Relaxed surfaces of ScSb4Se4Ta28 (P-42m)

Miller indices refer to the conventional cell with roughly a = 6.7 Å, c = 16.0 Å. A slab's termination, or an adsorbate's site, needn't be the most stable one. Unless it was free, the lattice is the bulk crystal's, which may come from another functional.

A (111) slab (12 Sb, 3 Sc, 12 Se and 84 Ta atoms), relaxed in r2SCAN with the first 53 atoms held:
111
Lattice="9.5717 0 0 4.7859 16.7168 0 0 0 29.8118" pbc="T T F"
Ta 2.393 7.165 11.912
Ta 7.179 7.165 11.912
Se 7.143 15.938 12.036
Se 12.001 15.938 12.036
Ta 9.572 8.654 12.347
Ta 4.786 0.33 12.367
Ta 9.572 0.366 12.378
Ta 4.786 8.649 12.365
Ta 2.402 1.9 12.836
Ta 7.169 1.9 12.836
Ta 7.179 10.21 12.821
Ta 11.965 10.21 12.821
Se 4.786 11.34 13.121
Se 9.572 11.319 13.191
Ta 4.786 3.405 13.286
Ta 9.572 3.376 13.277
Ta 2.393 4.921 13.739
Ta 7.179 4.921 13.739
Ta 4.786 6.461 14.199
Ta 9.572 6.49 14.207
Sb 4.786 14.832 14.249
Sb 9.572 14.858 14.164
Ta 2.396 8.024 14.666
Ta 7.175 8.024 14.666
Ta 7.179 16.373 14.663
Ta 11.965 16.373 14.663
Ta 4.786 1.158 15.108
Ta 9.572 1.156 15.115
Ta 4.786 9.536 15.117
Ta 9.572 9.5 15.107
Ta 2.393 2.701 15.573
Ta 7.179 2.701 15.573
Sb 7.134 11.053 15.571
Sb 12.009 11.053 15.571
Ta 4.786 4.26 16.039
Ta 9.572 4.26 16.038
Sc 9.572 12.606 16.035
Ta 2.393 5.795 16.497
Ta 7.179 5.795 16.497
Se 7.215 14.568 16.621
Se 11.929 14.568 16.621
Ta 4.786 7.284 16.932
Ta 9.572 7.278 16.95
Ta 4.786 15.677 16.952
Ta 9.572 15.713 16.963
Ta 2.383 0.53 17.421
Ta 7.188 0.53 17.421
Ta 7.179 8.84 17.407
Ta 11.965 8.84 17.407
Se 9.572 9.97 17.707
Se 4.786 9.949 17.776
Ta 4.786 2.006 17.862
Ta 9.572 2.035 17.871
Se 2.399 1.214 7.039
Se 7.173 1.214 7.039
Ta 9.572 1.836 7.934
Ta 4.786 1.898 7.916
Ta 2.381 3.407 8.413
Ta 7.191 3.407 8.413
Ta 9.572 4.727 8.865
Ta 4.786 4.762 8.874
Ta 2.372 6.276 9.323
Ta 7.2 6.276 9.323
Sb 4.786 16.189 9.525
Sb 9.572 16.293 9.529
Ta 4.786 7.802 9.765
Ta 9.572 7.811 9.754
Ta 2.388 1.016 10.001
Ta 7.184 1.016 10.001
Ta 7.219 9.264 10.115
Ta 11.925 9.264 10.115
Sb 7.137 12.156 10.24
Sb 12.006 12.156 10.24
Ta 4.786 2.542 10.546
Ta 9.572 2.513 10.549
Ta 4.786 10.659 10.565
Ta 9.572 10.767 10.641
Ta 2.391 4.079 11.082
Ta 7.18 4.079 11.082
Sc 4.786 13.723 11.426
Ta 4.786 5.624 11.51
Ta 9.572 5.619 11.503
Ta 2.399 3.561 18.268
Ta 7.173 3.561 18.268
Ta 4.786 5.1 18.694
Ta 9.572 5.085 18.69
Ta 2.384 6.636 19.23
Ta 7.188 6.636 19.23
Ta 7.176 15.191 19.179
Ta 11.968 15.191 19.179
Sb 9.572 13.709 19.298
Ta 9.572 16.602 19.654
Ta 4.786 16.692 19.667
Ta 4.786 8.073 19.771
Ta 9.572 8.143 19.781
Sb 4.786 13.929 19.943
Ta 2.4 1.37 20.021
Ta 7.172 1.37 20.021
Sc 4.786 11.113 20.061
Sb 7.213 9.636 20.311
Sb 11.93 9.636 20.311
Ta 4.786 2.892 20.435
Ta 9.572 2.899 20.462
Ta 2.398 4.41 20.911
Ta 7.174 4.41 20.911
Ta 4.786 5.721 21.403
Ta 9.572 5.75 21.368
Ta 2.398 7.255 21.869
Ta 7.174 7.255 21.869
Se 4.786 7.911 22.772
Se 9.572 7.92 22.765

A (111) slab (20 Sb, 5 Sc, 20 Se and 140 Ta atoms), relaxed in r2SCAN with the first 53 atoms held:
185
Lattice="9.5717 0 0 4.7859 16.7168 0 0 0 38.9828" pbc="T T F"
Ta 2.393 5.795 16.497
Ta 7.179 5.795 16.497
Se 7.215 14.568 16.621
Se 11.929 14.568 16.621
Ta 4.786 7.284 16.932
Ta 9.572 7.278 16.95
Ta 4.786 15.677 16.952
Ta 9.572 15.713 16.963
Ta 2.383 0.53 17.421
Ta 7.188 0.53 17.421
Ta 7.179 8.84 17.407
Ta 11.965 8.84 17.407
Se 9.572 9.97 17.707
Se 4.786 9.949 17.776
Ta 4.786 2.006 17.862
Ta 9.572 2.035 17.871
Ta 2.393 3.551 18.324
Ta 7.179 3.551 18.324
Sb 4.786 13.488 18.749
Ta 4.786 5.12 18.793
Ta 9.572 5.091 18.784
Sb 9.572 13.462 18.835
Ta 7.179 15.003 19.248
Ta 11.965 15.003 19.248
Ta 2.39 6.654 19.251
Ta 7.182 6.654 19.251
Ta 4.786 8.13 19.692
Ta 9.572 8.166 19.703
Ta 4.786 16.505 19.694
Ta 9.572 16.503 19.7
Ta 2.393 1.331 20.158
Ta 7.179 1.331 20.158
Sb 7.223 9.683 20.156
Sb 11.92 9.683 20.156
Ta 4.786 2.89 20.624
Ta 9.572 2.89 20.624
Sc 4.786 11.236 20.62
Ta 2.393 4.425 21.083
Ta 7.179 4.425 21.083
Se 7.143 13.198 21.207
Se 12.001 13.198 21.207
Ta 4.786 5.908 21.536
Ta 9.572 5.914 21.518
Ta 4.786 14.343 21.549
Ta 9.572 14.307 21.538
Ta 2.393 7.47 21.993
Ta 7.179 7.47 21.993
Ta 7.188 15.876 22.007
Ta 11.955 15.876 22.007
Se 4.786 8.6 22.292
Ta 9.572 0.636 22.448
Se 9.572 8.579 22.362
Ta 4.786 0.665 22.457
Se 2.397 1.292 7.006
Se 7.174 1.292 7.006
Ta 9.572 1.88 7.927
Ta 4.786 1.954 7.907
Ta 2.377 3.426 8.469
Ta 7.195 3.426 8.469
Ta 9.572 4.717 8.974
Ta 4.786 4.759 8.972
Sb 4.786 16.161 9.421
Sb 9.572 16.279 9.411
Ta 2.37 6.229 9.46
Ta 7.201 6.229 9.46
Ta 2.387 0.98 9.944
Ta 7.184 0.98 9.944
Ta 4.786 7.706 9.861
Ta 9.572 7.725 9.859
Sb 7.131 12.052 10.093
Sb 12.012 12.052 10.093
Ta 7.225 9.152 10.179
Ta 11.918 9.152 10.179
Ta 4.786 10.557 10.501
Ta 9.572 2.445 10.578
Ta 4.786 2.488 10.569
Ta 9.572 10.685 10.576
Ta 2.39 4.003 11.172
Ta 7.182 4.003 11.172
Sc 4.786 13.635 11.295
Ta 4.786 5.555 11.645
Ta 9.572 5.543 11.65
Se 7.171 15.848 11.903
Se 11.973 15.848 11.903
Ta 2.383 7.091 12.094
Ta 7.189 7.091 12.094
Ta 4.786 0.217 12.269
Ta 9.572 0.21 12.283
Ta 4.786 8.624 12.448
Ta 9.572 8.646 12.438
Ta 7.184 10.278 12.71
Ta 11.959 10.278 12.71
Ta 2.399 1.772 12.818
Ta 7.173 1.772 12.818
Se 4.786 11.409 12.998
Se 9.572 11.408 13.085
Ta 4.786 3.289 13.331
Ta 9.572 3.257 13.338
Ta 2.387 4.856 13.823
Ta 7.185 4.856 13.823
Sb 4.786 14.761 14.192
Sb 9.572 14.826 14.158
Ta 4.786 6.461 14.287
Ta 9.572 6.491 14.293
Ta 7.172 16.303 14.607
Ta 11.971 16.303 14.607
Ta 2.4 8.068 14.709
Ta 7.172 8.068 14.709
Ta 4.786 1.095 15.093
Ta 9.572 1.082 15.099
Ta 4.786 9.603 15.103
Ta 9.572 9.568 15.09
Sb 7.136 11.081 15.517
Sb 12.007 11.081 15.517
Ta 2.391 2.64 15.567
Ta 7.181 2.64 15.567
Ta 4.786 4.225 16.067
Ta 9.572 4.224 16.064
Sc 9.572 12.617 16.061
Ta 2.392 2.223 22.883
Ta 7.18 2.223 22.883
Ta 4.786 3.793 23.37
Ta 9.572 3.819 23.38
Sb 9.572 12.041 23.444
Sb 4.786 12.075 23.477
Ta 2.395 5.367 23.851
Ta 7.177 5.367 23.851
Ta 7.183 13.562 23.858
Ta 11.96 13.562 23.858
Ta 4.786 15.094 24.246
Ta 9.572 15.1 24.235
Ta 9.572 6.84 24.346
Ta 4.786 6.886 24.321
Sb 7.177 8.4 24.743
Sb 11.967 8.4 24.743
Ta 7.174 16.692 24.651
Ta 11.97 16.692 24.651
Ta 4.786 1.605 25.122
Ta 9.572 1.61 25.112
Ta 2.391 3.196 25.61
Ta 7.181 3.196 25.61
Sc 9.572 9.858 25.82
Se 7.2 11.773 25.943
Se 11.944 11.773 25.943
Ta 4.786 4.682 26.123
Ta 9.572 4.699 26.145
Ta 9.572 12.955 26.225
Ta 4.786 12.925 26.274
Ta 7.167 14.561 26.505
Ta 11.977 14.561 26.505
Ta 2.38 6.24 26.686
Ta 7.191 6.24 26.686
Ta 9.572 16.09 26.849
Ta 4.786 16.113 26.851
Se 4.786 7.307 26.959
Se 9.572 7.347 27.082
Ta 2.397 0.929 27.29
Ta 7.175 0.929 27.29
Ta 4.786 2.459 27.775
Ta 9.572 2.462 27.772
Ta 2.386 3.992 28.373
Ta 7.186 3.992 28.373
Ta 7.167 12.598 28.428
Ta 11.976 12.598 28.428
Sb 9.572 11.123 28.688
Ta 9.572 14.031 28.775
Ta 4.786 14.099 28.784
Ta 4.786 5.405 28.994
Ta 9.572 5.486 29.045
Ta 7.182 15.491 29.092
Ta 11.961 15.491 29.092
Sc 4.786 8.503 29.216
Sb 4.786 11.347 29.265
Ta 4.786 0.233 29.48
Ta 9.572 0.263 29.491
Sb 2.396 6.965 29.591
Sb 7.176 6.965 29.591
Ta 2.398 1.719 29.975
Ta 7.174 1.719 29.975
Ta 4.786 3.004 30.511
Ta 9.572 3.036 30.483
Ta 2.399 4.512 31.043
Ta 7.173 4.512 31.043
Se 4.786 5.125 31.979
Se 9.572 5.159 31.96

A (110) slab (12 Sb, 3 Sc, 12 Se and 84 Ta atoms), relaxed in r2SCAN with the first 37 atoms held:
111
Lattice="9.5717 0 0 0 16.0171 0 0 0 26.9093" pbc="T T F"
Sb 0 1.621 12.236
Se 4.786 13.97 12.244
Sb 4.786 1.621 12.325
Ta 2.393 3.216 12.281
Ta 7.179 3.216 12.281
Ta 0 4.783 12.277
Ta 4.786 4.783 12.284
Ta 2.393 6.394 12.281
Ta 7.179 6.394 12.281
Ta 0 8.021 12.281
Ta 4.786 8.021 12.28
Ta 2.393 9.623 12.281
Ta 7.179 9.623 12.281
Ta 0 11.174 12.271
Ta 4.786 11.174 12.29
Ta 2.393 12.801 12.281
Ta 7.179 12.801 12.281
Se 0 13.97 12.317
Sc 0 0 14.673
Se 2.357 2.047 14.673
Se 7.215 2.047 14.673
Ta 0 3.242 14.673
Ta 4.786 3.205 14.673
Ta 2.402 4.843 14.673
Ta 7.169 4.843 14.673
Ta 0 6.384 14.673
Ta 4.786 6.414 14.673
Ta 2.393 7.996 14.673
Ta 7.179 7.996 14.673
Ta 0 9.634 14.673
Ta 4.786 9.603 14.673
Ta 2.396 11.235 14.673
Ta 7.175 11.235 14.673
Ta 0 12.775 14.673
Ta 4.786 12.813 14.673
Sb 2.438 14.396 14.673
Sb 7.134 14.396 14.673
Sb 0 2.328 6.655
Se 0 13.482 6.883
Sb 4.786 2.078 7.006
Se 4.786 13.54 6.965
Ta 2.364 3.41 7.609
Ta 7.208 3.41 7.609
Ta 4.786 4.923 7.604
Ta 0 4.992 7.618
Ta 0 11 7.615
Ta 4.786 11.013 7.597
Ta 2.383 12.605 7.573
Ta 7.189 12.605 7.573
Ta 2.401 6.421 7.683
Ta 7.17 6.421 7.683
Ta 0 7.995 7.721
Ta 4.786 7.99 7.732
Ta 2.402 9.594 7.683
Ta 7.17 9.594 7.683
Sc 4.786 0.212 9.555
Se 2.424 1.998 9.809
Se 7.148 1.998 9.809
Ta 0 3.183 9.778
Ta 0 12.834 9.802
Ta 4.786 12.821 9.802
Sb 2.376 14.41 9.777
Sb 7.196 14.41 9.777
Ta 4.786 3.236 9.857
Ta 2.38 4.837 9.936
Ta 7.192 4.837 9.936
Ta 2.395 11.237 9.915
Ta 7.177 11.237 9.915
Ta 0 6.42 10.003
Ta 4.786 6.398 9.992
Ta 2.401 8.009 9.971
Ta 7.171 8.009 9.971
Ta 0 9.598 9.992
Ta 4.786 9.615 9.988
Ta 0 4.779 17.04
Ta 4.786 4.783 17.044
Ta 2.392 6.41 16.969
Ta 7.18 6.41 16.969
Ta 0 8.012 16.982
Ta 4.786 8.017 16.989
Ta 2.382 9.612 16.962
Ta 7.19 9.612 16.962
Ta 0 11.195 17.026
Ta 4.786 11.171 17.004
Se 0 14.034 17.102
Se 4.786 13.977 17.145
Sb 0 1.611 17.189
Sb 4.786 1.613 17.176
Ta 2.388 3.187 17.154
Ta 7.184 3.187 17.154
Ta 2.38 12.831 17.169
Ta 7.191 12.831 17.169
Ta 2.378 8.025 19.245
Ta 7.193 8.025 19.245
Ta 2.38 5.003 19.346
Ta 7.192 5.003 19.346
Ta 0 6.421 19.273
Ta 4.786 6.425 19.272
Ta 0 9.608 19.279
Ta 4.786 9.602 19.263
Ta 2.336 11.073 19.342
Ta 7.236 11.073 19.342
Ta 0 12.671 19.335
Sc 4.786 15.494 19.298
Ta 0 3.4 19.365
Ta 4.786 3.406 19.395
Ta 4.786 12.511 19.369
Se 2.413 2.49 20.041
Se 7.159 2.49 20.041
Sb 2.436 13.855 20.159
Sb 7.135 13.855 20.159

A (211) slab (16 Sb, 4 Sc, 16 Se and 112 Ta atoms), relaxed in r2SCAN with the first 68 atoms held:
148
Lattice="15.1343 0 0 -6.0537 16.3006 0 0 0 28.9657" pbc="T T F"
Sb 6.825 0.226 11.779
Se 8.29 16.113 11.889
Ta -1.513 11.704 11.964
Ta 6.054 11.714 11.962
Ta 3.78 6.807 12.118
Ta 11.348 6.868 12.117
Ta 0.758 13.427 12.405
Ta 8.333 13.369 12.422
Se 11.362 4.113 12.593
Ta -1.513 8.531 12.563
Ta 6.054 8.521 12.565
Sb 3.741 3.698 12.692
Ta -4.54 15.119 12.858
Ta 3.027 15.108 12.861
Ta 0.757 10.246 13.009
Ta 8.324 10.27 13.005
Ta 6.054 5.434 13.148
Ta -1.513 5.408 13.153
Sb 11.337 0.522 13.35
Se 3.818 0.098 13.398
Ta 3.027 11.985 13.451
Ta 10.594 11.966 13.454
Ta 0.76 7.146 13.586
Ta 8.327 7.088 13.607
Sc 6.054 2.248 13.751
Ta -2.279 13.649 13.903
Ta 5.296 13.71 13.898
Ta 10.594 8.831 14.047
Se 0.745 4.407 14.148
Ta 3.027 8.812 14.05
Sb 8.366 3.984 14.207
Ta 7.567 15.389 14.348
Ta 0 15.363 14.353
Ta 5.297 10.527 14.496
Ta -2.27 10.551 14.492
Ta 3.027 5.689 14.64
Ta 10.594 5.678 14.643
Sb 0.771 0.788 14.754
Se 8.29 0.375 14.863
Ta 0 12.276 14.936
Ta 7.567 12.266 14.938
Ta -2.273 7.369 15.092
Ta 5.294 7.43 15.091
Ta 2.279 13.931 15.396
Ta 9.838 13.989 15.379
Ta 0 9.083 15.539
Ta 7.567 9.093 15.537
Se 5.308 4.675 15.567
Sb 12.822 4.26 15.666
Ta -3.027 15.67 15.835
Ta 4.54 15.681 15.833
Ta 2.27 10.832 15.979
Ta 9.837 10.808 15.984
Ta 0 5.996 16.123
Ta 7.567 5.97 16.128
Sb 5.283 1.085 16.324
Se 12.898 0.66 16.373
Ta -3.027 12.547 16.425
Ta 4.54 12.528 16.429
Ta 2.273 7.65 16.581
Ta 9.84 7.708 16.56
Sc 0 2.81 16.725
Ta 6.801 14.211 16.878
Ta -0.758 14.272 16.872
Ta -3.027 9.374 17.025
Ta 4.54 9.393 17.021
Se 9.826 4.969 17.122
Sb 2.312 4.547 17.181
Se -5.05 14.608 7.097
Ta 9.689 12.412 8.265
Se -0.548 15.021 8.442
Ta -2.983 14.116 8.509
Sb 6.685 15.665 8.573
Ta 4.392 13.867 8.657
Ta 9.769 9.472 8.934
Sb 10.05 3.517 9.141
Ta -3.111 11.14 9.138
Ta 4.497 11.131 9.269
Ta 9.808 6.346 9.384
Ta -0.783 12.659 9.524
Ta 6.764 12.813 9.504
Ta 12.046 8.005 9.719
Ta 4.468 8.035 9.811
Ta 9.043 14.578 9.754
Ta 1.508 14.374 9.942
Ta -0.826 9.692 10.117
Ta 6.8 9.693 10.062
Ta 12.114 5.047 10.258
Ta 4.469 5.216 10.275
Se 3.74 15.774 10.343
Sb -3.756 16.19 10.256
Sb -0.556 3.743 10.511
Ta 1.493 11.387 10.516
Ta 6.762 6.683 10.617
Ta 9.064 11.427 10.645
Sc 12.084 1.858 10.682
Ta -0.767 6.659 10.67
Se 6.737 3.994 10.897
Ta -3.795 13.159 10.931
Ta 3.78 13.052 11.031
Ta 1.484 8.235 11.091
Ta 9.074 8.266 11.195
Ta -1.493 14.815 11.321
Ta 6.042 14.864 11.333
Ta 9.036 5.046 11.566
Ta 3.805 9.964 11.584
Ta 11.374 9.983 11.584
Ta 1.512 5.244 11.699
Ta 1.481 15.81 17.32
Ta -0.766 11.118 17.405
Ta 6.786 11.105 17.405
Ta 9.14 15.958 17.392
Ta 4.54 6.232 17.699
Ta 12.086 6.228 17.719
Ta 9.076 12.798 17.829
Ta 1.563 12.851 17.884
Ta 6.778 7.94 18.03
Ta -0.756 8.025 17.966
Se 2.324 0.742 18.103
Ta 3.824 14.441 18.307
Ta 9.044 9.65 18.377
Ta -3.707 14.365 18.37
Ta 1.533 9.676 18.468
Se -0.719 5.287 18.649
Ta -1.433 15.869 18.705
Ta 6.02 16.158 18.689
Sb 9.457 0.9 18.807
Sb 6.809 4.899 18.904
Ta -3.767 11.383 18.922
Ta 3.848 11.388 18.875
Ta 1.505 6.687 19.049
Ta 9.067 6.735 19.102
Ta -1.43 13.043 19.182
Ta 6.079 13.07 19.268
Sc 9.481 3.756 19.371
Ta 3.805 8.384 19.433
Ta 11.425 8.348 19.49
Sb 14.282 1.318 19.598
Ta 8.192 14.738 19.586
Ta -1.463 9.967 19.731
Ta 6.081 9.942 19.862
Ta 8.33 11.594 20.098
Ta -1.411 7.204 20.329
Se 3.578 6.029 20.519
Sb 11.29 5.654 20.611
Ta 6.04 7.061 20.595
Ta 8.345 8.705 20.85
Se 7.136 7.592 22.765

A (210) slab (16 Sb, 4 Sc, 16 Se and 112 Ta atoms), relaxed in r2SCAN with the first 55 atoms held:
148
Lattice="15.1343 0 0 0 16.0171 0 0 0 27.7782" pbc="T T F"
Sb 14.42 1.621 12.019
Se 6.799 2.047 12.039
Ta 6.813 4.843 11.995
Ta 14.381 4.783 12.005
Ta 6.81 7.996 12.005
Ta 14.377 8.021 12.004
Ta 6.811 11.235 12.001
Ta 14.387 11.174 12.007
Se 14.343 13.97 11.993
Sb 6.825 14.396 11.962
Ta 1.513 3.205 12.761
Ta 9.081 3.216 12.761
Ta 1.513 6.414 12.761
Ta 9.081 6.394 12.761
Ta 1.513 9.603 12.761
Ta 9.081 9.623 12.761
Ta 1.513 12.813 12.761
Ta 9.081 12.801 12.761
Sb 3.741 1.621 13.504
Se 11.362 2.047 13.484
Ta 3.78 4.783 13.517
Ta 11.348 4.843 13.527
Ta 3.784 8.021 13.518
Ta 11.351 7.996 13.518
Ta 3.775 11.174 13.515
Ta 11.35 11.235 13.521
Se 3.818 13.97 13.529
Sb 11.337 14.396 13.56
Sc 6.054 0 14.275
Ta 6.054 3.242 14.275
Ta 13.621 3.216 14.275
Ta 6.054 6.384 14.275
Ta 13.621 6.394 14.275
Ta 6.054 9.634 14.275
Ta 13.621 9.623 14.275
Ta 6.054 12.775 14.275
Ta 13.621 12.801 14.275
Sb 8.366 1.621 15.045
Ta 0.76 4.843 15.022
Ta 8.327 4.783 15.032
Ta 0.757 7.996 15.031
Ta 8.324 8.021 15.031
Ta 0.758 11.235 15.028
Ta 8.333 11.174 15.034
Se 8.29 13.97 15.02
Sb 0.771 14.396 14.989
Se 0.745 2.047 15.066
Ta 3.027 3.216 15.788
Ta 10.594 3.205 15.788
Ta 3.027 6.394 15.788
Ta 10.594 6.414 15.788
Ta 3.027 9.623 15.788
Ta 10.594 9.603 15.788
Ta 3.027 12.801 15.788
Ta 10.594 12.813 15.788
Sb 0.962 2.188 6.908
Se 1.051 13.561 7.068
Ta 0.707 4.876 7.719
Ta 0.787 8.028 7.84
Ta 0.693 11.12 7.757
Sc 2.865 0.486 8.344
Sb 5.457 2.125 8.302
Ta 3.02 3.499 8.329
Ta 3.094 12.659 8.34
Ta 2.98 6.419 8.366
Ta 2.974 9.63 8.373
Se 5.492 13.56 8.396
Sb 12.764 13.98 8.546
Se 12.854 2.246 8.737
Ta 5.325 4.961 9.092
Ta 5.29 11.022 9.066
Ta 13.057 4.866 9.18
Ta 5.252 7.999 9.177
Ta 12.978 7.995 9.22
Ta 13.085 11.216 9.177
Ta 0.009 3.126 9.637
Ta 0.012 12.92 9.651
Ta 7.489 3.337 9.841
Ta 7.546 6.403 9.829
Ta 7.52 9.58 9.832
Ta 7.48 12.618 9.828
Ta 0.03 6.411 9.876
Ta 0.027 9.604 9.889
Sb 9.829 1.888 10.131
Se 9.791 13.713 10.283
Sc 12.392 0.176 10.401
Se 2.325 2.024 10.437
Ta 2.285 8.009 10.547
Ta 9.818 11.062 10.525
Ta 2.272 11.257 10.533
Sb 2.354 14.43 10.453
Ta 2.266 4.837 10.564
Ta 9.794 4.816 10.568
Ta 9.836 8.001 10.567
Ta 4.585 3.201 11.158
Ta 12.101 3.232 11.192
Ta 4.59 12.824 11.184
Ta 12.067 12.813 11.174
Ta 4.535 6.415 11.348
Ta 12.117 6.384 11.28
Ta 4.527 9.605 11.341
Ta 12.121 9.609 11.283
Ta 12.853 4.776 16.54
Ta 5.282 4.913 16.542
Ta 5.306 8.006 16.549
Ta 12.841 8.014 16.479
Ta 5.291 11.167 16.535
Ta 12.856 11.194 16.511
Sb 12.79 1.609 16.647
Se 12.856 14.017 16.623
Se 5.372 2.162 16.708
Sb 5.365 14.254 16.762
Ta 15.098 6.438 17.191
Ta 15.11 9.598 17.187
Ta 7.637 3.394 17.252
Ta 7.588 6.418 17.26
Ta 7.585 9.605 17.265
Ta 7.638 12.621 17.252
Ta 15.125 12.815 17.333
Ta 15.082 3.184 17.39
Sc 0.027 15.886 17.467
Ta 2.191 4.873 17.914
Ta 2.24 8.007 17.906
Ta 2.229 11.105 17.904
Ta 9.876 4.998 18.006
Ta 9.886 8.029 17.964
Ta 9.898 11.088 17.986
Se 2.274 13.919 18.155
Sb 2.31 1.755 18.264
Se 9.668 2.489 18.631
Ta 4.402 6.432 18.735
Ta 12.14 6.43 18.67
Ta 4.465 9.595 18.707
Ta 12.161 9.623 18.669
Ta 12.163 12.643 18.732
Ta 12.126 3.399 18.764
Ta 4.399 3.7 18.773
Ta 4.433 12.345 18.759
Sb 9.619 13.782 18.811
Ta 14.417 8.047 19.393
Ta 14.398 5.064 19.506
Ta 14.461 11.063 19.5
Sb 14.343 13.929 20.038
Se 14.189 2.518 20.095
Ta 1.487 3.715 20.15
Ta 1.61 6.5 20.057
Ta 1.649 9.53 20.057
Ta 1.613 12.31 20.141
